Relaxed point defects in Ca2GeO4 (I4/mmm)

Each is one defect in a periodic cell, named by the atoms that it adds and removes. Nearby atoms may have rearranged, and its site needn't be the most stable one. Unless it was free, the lattice is the bulk crystal's, which may come from another functional.

La in place of one Ca atom (Ca17Ge9LaO36, charge -1), loosely relaxed in r2SCAN:
63
Lattice="-5.5955 -5.5955 -5.8532 -5.5955 5.5955 -5.8532 5.5955 -5.5955 -5.8532" pbc="T T T"
O -5.461 -5.665 -15.665
O -3.833 -3.793 -13.657
Ca -1.852 -5.604 -13.437
Ca -5.59 -1.857 -13.43
Ca -1.87 -1.843 -13.422
O -1.863 -7.457 -11.771
O -1.862 -3.741 -11.807
O -7.461 -1.866 -11.812
O -3.721 -1.865 -11.773
Ge -3.714 -3.717 -11.679
O -0.001 -9.33 -11.635
O -3.732 -5.597 -11.639
O -5.594 -3.729 -11.592
O -1.859 0 -11.58
Ca -1.901 -9.268 -10.039
Ca -5.576 -5.598 -9.992
Ca -1.818 -5.592 -10.032
Ca -9.309 -1.871 -10.04
Ca -1.866 -1.926 -10.039
Ca -5.606 -1.814 -10.018
O -3.639 -7.514 -9.761
O 0.002 -7.381 -9.802
O -0.008 -3.753 -9.824
O -3.617 -3.666 -9.768
O -7.56 -3.601 -9.761
O -7.468 -0.006 -9.831
O -3.837 -0.017 -9.79
O -1.834 -5.589 -7.845
O 1.957 -5.581 -7.798
O -5.601 -1.941 -7.811
O -1.795 -1.768 -7.803
O 1.794 -1.821 -7.793
O -1.781 1.757 -7.808
O -5.582 1.873 -7.836
Ca -3.743 -3.713 -7.568
Ca 0.007 -3.746 -7.582
Ca 3.731 -3.741 -7.569
Ca -3.73 -0.001 -7.575
La -0.004 -0.01 -7.592
Ca -3.731 3.709 -7.563
O -3.732 -5.592 -5.97
Ge -1.864 -5.598 -5.932
O 0.005 -5.603 -5.931
Ge 1.872 -5.599 -5.864
O -1.856 -3.734 -5.947
O 1.862 -3.734 -5.889
Ge -5.593 -1.871 -5.885
O -3.731 -1.868 -5.927
O -5.591 -0.004 -5.939
Ge -5.594 1.863 -5.916
O -3.732 1.86 -5.93
O -5.6 3.731 -5.911
Ge -1.879 -1.881 -5.809
O 0.001 -1.864 -5.752
Ge 1.878 -1.88 -5.824
Ge -1.88 1.879 -5.802
O -1.862 -0.002 -5.716
Ca -0.012 -3.788 -4.175
Ca -3.689 -3.74 -4.187
Ca -3.785 -0.001 -4.159
O -1.957 -1.994 -3.908
O -0.109 0.054 -1.948
Ge -0.001 0 -0.031

La in place of one Ca atom (Ca17Ge9LaO36, charge +1), loosely relaxed in HSE06:
63
Lattice="-5.5955 -5.5955 -5.8532 -5.5955 5.5955 -5.8532 5.5955 -5.5955 -5.8532" pbc="T T T"
O -3.777 -7.413 -13.594
O -7.412 -3.774 -13.593
O -3.786 -3.77 -13.593
Ca -1.824 -5.598 -13.414
Ca -1.868 -1.864 -13.408
Ca -5.598 -1.828 -13.415
O -1.867 -7.46 -11.729
O -3.737 -5.595 -11.669
O -0.001 -5.595 -11.701
O -5.596 -3.742 -11.659
Ge -3.718 -3.718 -11.681
O -1.869 -3.732 -11.737
O -7.457 -1.869 -11.73
O -3.736 -1.867 -11.72
O -5.596 0 -11.693
Ca -1.847 -5.596 -9.999
Ca -9.298 -1.89 -10.026
Ca -1.884 -1.893 -10.026
Ca -5.596 -1.848 -10
O 0.003 -7.465 -9.823
O -3.7 -3.708 -9.803
O -0.007 -3.723 -9.824
O -7.475 -0.004 -9.821
O -3.721 0.006 -9.821
O -0.002 -0.001 -9.834
O -5.593 -5.593 -7.754
O -5.598 -1.854 -7.751
O -5.591 1.853 -7.752
O -1.85 -5.592 -7.748
O 1.848 -5.601 -7.749
O -1.815 -1.824 -7.741
Ca -0.005 -3.773 -7.561
Ca -3.731 -3.731 -7.555
Ca 3.729 -3.731 -7.556
Ca -3.77 -0.001 -7.56
La -0.003 -0.001 -7.573
Ca -3.73 3.729 -7.555
O -3.732 -5.597 -5.862
Ge -1.866 -5.596 -5.857
Ge 1.865 -5.595 -5.858
O 3.731 -5.595 -5.865
O -5.595 -3.732 -5.858
O -1.863 -3.728 -5.871
O 1.862 -3.727 -5.88
Ge -5.595 -1.867 -5.859
O -3.728 -1.863 -5.88
Ge -5.596 1.866 -5.861
O -3.729 1.863 -5.876
O -5.596 3.731 -5.863
Ge -1.878 -1.878 -5.828
O 0 -1.855 -5.809
Ge 1.878 -1.878 -5.829
O -1.86 -0.001 -5.817
Ge -1.878 1.877 -5.827
Ca -3.705 -3.705 -4.173
Ca 3.702 -3.71 -4.173
Ca 0.004 -3.751 -4.148
Ca -3.751 -0.004 -4.146
Ca -0.001 0 -4.115
O 1.89 -1.891 -3.95
O -1.895 -1.888 -3.95
O -1.896 1.89 -3.95
Ge -0.001 -0.001 -0.026

La in place of one Ca atom (Ca17Ge9LaO36, charge -1), relaxed in HSE06:
63
Lattice="-5.5955 -5.5955 -5.8532 -5.5955 5.5955 -5.8532 5.5955 -5.5955 -5.8532" pbc="T T T"
O -3.812 -4.02 -13.648
Ca -5.692 -1.86 -13.479
Ca -1.928 -5.625 -13.43
Ca -1.718 -1.872 -13.444
O -3.645 -1.886 -12.077
O -1.91 -7.439 -11.997
O -7.666 -1.86 -12.039
O -1.888 -3.783 -11.825
Ge -3.756 -3.73 -11.803
O -5.626 -3.557 -11.765
O -5.616 -0.211 -11.757
O -0.126 -9.328 -11.749
O -0.044 -5.611 -11.72
O -3.851 -5.611 -11.543
Ca -1.921 -1.895 -10.225
Ca -1.778 -5.554 -10.008
Ca -5.604 -1.865 -10
O -0.007 -7.488 -9.865
Ca -5.568 -5.214 -9.921
O -0.08 -3.705 -9.86
O -3.761 -3.574 -9.911
O -3.797 -0.172 -9.909
O 0.007 -0.012 -9.887
Ca -5.564 1.464 -9.939
O -7.452 -3.398 -9.793
O -7.492 -0.258 -9.836
O -2.954 -7.468 -9.691
O -1.966 -1.719 -8.14
O -1.827 -5.373 -7.776
O 1.802 -5.353 -7.79
O -5.532 -1.843 -7.81
O -5.573 1.853 -7.762
O -1.906 1.645 -7.747
Ca -3.87 3.711 -7.703
Ca -0.05 -3.751 -7.588
Ca 3.621 -3.704 -7.554
Ca -3.49 -3.49 -7.593
Ca -3.646 -0.179 -7.574
O 1.494 -1.92 -7.549
La -0.2 -0.179 -7.544
Ge -5.59 -5.569 -5.929
Ge -1.905 -5.636 -5.896
Ge 1.841 -5.627 -5.94
O 3.708 -5.603 -5.916
O -3.751 -5.462 -5.916
Ge -5.601 -1.881 -5.935
O -3.76 -1.897 -5.923
Ge -5.595 1.831 -5.88
O -5.555 3.729 -5.9
O -3.764 1.804 -5.795
Ge -1.928 1.928 -5.838
O -1.725 -3.839 -5.651
O 1.794 -3.747 -5.686
O -1.802 0.147 -5.551
Ge -1.502 -1.906 -5.508
Ge 1.88 -1.886 -5.536
O 0.282 -1.891 -4.557
Ca 3.785 -3.795 -4.159
Ca -3.768 -3.667 -4.207
Ca -3.773 -0.133 -4.195
Ca -3.782 3.705 -4.144
O -2.254 -1.916 -3.811
O -0.045 -0.045 -1.934

La in place of one Ca atom (Ca17Ge9LaO36, atomic moments summing to 0.9 μB), loosely relaxed in HSE06:
63
Lattice="-5.5955 -5.5955 -5.8532 -5.5955 5.5955 -5.8532 5.5955 -5.5955 -5.8532" pbc="T T T"
O -3.817 -3.796 -13.627
La -5.592 -5.596 -13.436
Ca -1.831 -5.604 -13.43
Ca -1.866 -1.858 -13.417
Ca -5.595 -1.837 -13.431
O -1.864 -7.465 -11.768
O -1.866 -3.734 -11.791
O -7.453 -1.869 -11.764
O -3.733 -1.869 -11.763
Ge -3.716 -3.72 -11.686
O -3.734 -5.599 -11.644
O -5.594 -3.744 -11.622
Ca -1.889 -9.298 -10.034
Ca -1.837 -5.595 -10.014
Ca -1.885 -1.9 -10.034
Ca -5.596 -1.836 -10.015
O -3.658 -7.518 -9.786
O -0.001 -7.467 -9.821
O -7.523 -3.666 -9.782
O -3.648 -3.674 -9.79
O -0.019 -3.718 -9.825
O -7.474 -0.002 -9.822
O -3.726 -0.008 -9.818
O 0.015 -0.017 -9.833
O -1.839 -5.598 -7.79
O 1.854 -5.593 -7.786
O -5.595 -1.852 -7.789
O -1.789 -1.797 -7.768
O 1.788 -1.808 -7.771
O -5.574 1.834 -7.793
O -1.796 1.791 -7.768
Ca 0.001 -3.766 -7.578
Ca -3.729 -3.733 -7.565
Ca 3.731 -3.736 -7.564
Ca -3.764 0 -7.576
Ca -3.728 3.723 -7.564
O -3.731 -5.603 -5.894
Ge -1.866 -5.599 -5.882
O 0.001 -5.597 -5.857
Ge 1.867 -5.598 -5.874
O 3.733 -5.595 -5.868
O -5.591 -3.735 -5.87
O -1.863 -3.733 -5.91
O 1.861 -3.732 -5.9
Ge -5.594 -1.87 -5.878
O -3.729 -1.865 -5.913
O -5.596 -0.002 -5.856
Ge -5.596 1.864 -5.883
O -3.729 1.864 -5.897
O -5.599 3.73 -5.895
Ge -1.879 -1.882 -5.827
O 0 -1.857 -5.773
Ge 1.88 -1.881 -5.829
O -1.859 -0.003 -5.778
Ge -1.878 1.876 -5.823
Ca -0.001 -3.767 -4.163
Ca -3.706 -3.71 -4.181
Ca -3.758 -0.005 -4.162
Ca -3.708 3.707 -4.182
Ca 0.004 -0.003 -4.136
O -1.936 -1.934 -3.931
O -0.01 0.011 -1.939
Ge 0.002 -0.003 -0.041
